Relaxed surfaces of Al2GaF7 (Pmc21)

Miller indices refer to the conventional cell with roughly a = 10.0 Å, b = 4.9 Å, c = 4.9 Å. A slab's termination, or an adsorbate's site, needn't be the most stable one. Unless it was free, the lattice is the bulk crystal's, which may come from another functional.

A (100) slab (8 Al, 28 F and 4 Ga atoms), relaxed in r2SCAN:
40
Lattice="4.9661 0 0 0 4.9431 0 0 0 33.8827" pbc="T T F"
Ga 1.994 4.379 7.144
F 2.146 1.127 8.314
F 0.44 3.761 8.309
F 3.999 0.277 9.806
F 3.533 2.747 9.79
Al 2.517 1.275 10.064
Al 0.051 3.76 10.061
F 1.047 2.287 10.324
F 1.532 4.743 10.36
F 2.852 1.303 11.833
F 4.673 3.879 11.825
F 1.011 2.299 13.296
F 1.48 4.784 13.498
Al 2.495 1.324 13.605
Al 0.002 3.755 13.6
F 3.469 2.804 13.707
F 3.972 0.303 13.891
F 2.253 1.457 15.381
F 0.202 3.508 15.369
Ga 2.449 0.252 16.941
Ga 4.933 4.691 16.942
F 2.685 1.435 18.513
F 4.736 3.487 18.501
F 1.489 4.641 19.992
F 0.986 2.139 20.176
Al 2.485 1.188 20.283
Al 0.012 3.619 20.278
F 3.963 0.159 20.384
F 3.494 2.644 20.587
F 0.369 3.64 22.049
F 2.19 1.064 22.058
F 4.015 0.2 23.522
F 3.53 2.657 23.559
Al 2.534 1.183 23.821
Al 0.033 3.668 23.819
F 1.05 2.196 24.093
F 1.516 4.666 24.077
F 2.923 1.182 25.573
F 4.629 3.816 25.569
Ga 4.477 0.564 26.739

A (100) slab (8 Al, 28 F and 4 Ga atoms), relaxed in r2SCAN with the first 20 atoms held:
40
Lattice="4.9661 0 0 0 4.9431 0 0 0 32.4034" pbc="T T F"
F 2.56 0.834 11.956
F 0.077 4.109 11.956
F 1.025 2.246 13.409
F 3.508 2.697 13.409
Al 2.487 1.251 13.711
Al 0.004 3.692 13.711
F 3.947 0.221 13.999
F 1.464 4.722 13.999
F 2.415 1.635 15.462
F 4.898 3.308 15.462
Ga 2.374 0.311 16.941
Ga 4.857 4.632 16.941
F 2.415 1.635 18.421
F 4.898 3.308 18.421
F 3.947 0.221 19.884
F 1.464 4.722 19.884
Al 2.487 1.251 20.172
Al 0.004 3.692 20.172
F 1.025 2.246 20.474
F 3.508 2.697 20.474
Ga 2.416 0.511 6.695
Ga 4.899 4.432 6.695
F 2.425 1.529 8.428
F 4.908 3.415 8.428
F 3.971 0.238 9.933
F 1.488 4.705 9.933
Al 2.496 1.236 10.2
Al 0.013 3.707 10.2
F 1.031 2.244 10.457
F 3.514 2.699 10.457
F 2.563 0.783 21.868
F 0.08 4.16 21.868
F 1.138 2.335 23.198
F 3.621 2.608 23.198
Al 2.506 1.268 23.695
Al 0.023 3.675 23.695
F 3.873 0.129 23.966
F 1.39 4.815 23.966
F 2.454 1.902 25.329
F 4.937 3.041 25.329

A (100) slab (8 Al, 28 F and 4 Ga atoms), relaxed in r2SCAN with the first 20 atoms held:
40
Lattice="4.9661 0 0 0 4.9431 0 0 0 32.4034" pbc="T T F"
F 2.56 0.834 11.956
F 0.077 4.109 11.956
F 1.025 2.246 13.409
F 3.508 2.697 13.409
Al 2.487 1.251 13.711
Al 0.004 3.692 13.711
F 3.947 0.221 13.999
F 1.464 4.722 13.999
F 2.415 1.635 15.462
F 4.898 3.308 15.462
Ga 2.374 0.311 16.941
Ga 4.857 4.632 16.941
F 2.415 1.635 18.421
F 4.898 3.308 18.421
F 3.947 0.221 19.884
F 1.464 4.722 19.884
Al 2.487 1.251 20.172
Al 0.004 3.692 20.172
F 1.025 2.246 20.474
F 3.508 2.697 20.474
Ga 2.422 0.533 6.687
Ga 4.905 4.41 6.687
F 2.428 1.522 8.426
F 4.911 3.421 8.426
F 3.972 0.239 9.935
F 1.489 4.705 9.935
Al 2.497 1.235 10.201
Al 0.014 3.708 10.201
F 1.031 2.244 10.453
F 3.514 2.699 10.453
F 2.564 0.796 21.872
F 0.081 4.147 21.872
F 1.097 2.302 23.231
F 3.58 2.641 23.231
Al 2.498 1.263 23.699
Al 0.015 3.68 23.699
F 3.902 0.165 23.947
F 1.419 4.778 23.947
F 2.435 1.826 25.354
F 4.918 3.117 25.354
